Relaxed point defects in WTa2C2 (Immm)

Each is one defect in a periodic cell, named by the atoms that it adds and removes. Nearby atoms may have rearranged, and its site needn't be the most stable one. Unless it was free, the lattice is the bulk crystal's, which may come from another functional.

O in place of one C atom (C23OTa24W12), relaxed in r2SCAN:
60
Lattice="4.5906 -6.6575 -4.538 4.5906 6.6575 -4.538 3.0604 0 9.0759" pbc="T T T"
C 7.681 0.002 -7.548
Ta 6.141 0.002 -6.054
Ta 9.147 0.002 -5.921
W 4.595 -2.22 -4.535
W 7.665 -2.204 -4.546
W 4.595 2.225 -4.535
W 7.665 2.209 -4.546
Ta 3.072 -4.443 -3.028
Ta 6.12 -4.411 -3.05
C 3.065 -2.218 -3.009
C 6.127 -2.228 -3.009
Ta 6.113 0.002 -3.019
Ta 9.188 0.002 -3.012
C 3.065 2.223 -3.009
C 6.127 2.232 -3.009
Ta 3.072 4.447 -3.028
Ta 6.12 4.416 -3.05
C 4.604 -4.446 -1.546
Ta 1.536 -2.213 -1.509
Ta 4.594 -2.23 -1.511
Ta 7.655 -2.224 -1.511
C 1.541 0.002 -1.503
C 4.595 0.002 -1.534
C 7.65 0.002 -1.525
C 10.713 0.002 -1.525
Ta 1.536 2.218 -1.509
Ta 4.594 2.234 -1.511
Ta 7.655 2.229 -1.511
C 4.604 4.45 -1.546
W 3.153 0.002 -0.061
W 12.164 0.002 -0.061
W 6.125 -4.429 -0.011
W 6.143 0.002 0.006
W 9.165 0.002 0.006
W 6.125 4.433 -0.01
C 4.593 -4.43 1.532
C 7.655 -4.432 1.533
Ta 4.585 -2.21 1.514
Ta 7.658 -2.215 1.516
C 4.57 0.002 1.528
C 7.656 0.002 1.533
Ta 4.585 2.215 1.514
Ta 7.658 2.219 1.516
C 4.593 4.435 1.532
C 7.655 4.437 1.533
O 1.535 0.002 1.615
Ta 6.124 -4.428 3.01
C 3.052 -2.208 2.994
C 6.123 -2.215 3.004
C 9.187 -2.217 3.002
Ta 6.107 0.002 3.02
C 3.052 2.213 2.994
C 6.123 2.22 3.004
C 9.188 2.222 3.002
Ta 6.124 4.433 3.01
Ta 3.111 0.002 3.156
W 4.586 -2.206 4.535
W 4.586 2.211 4.535
Ta 3.083 0.002 6.047
Ta 6.113 0.002 6.04
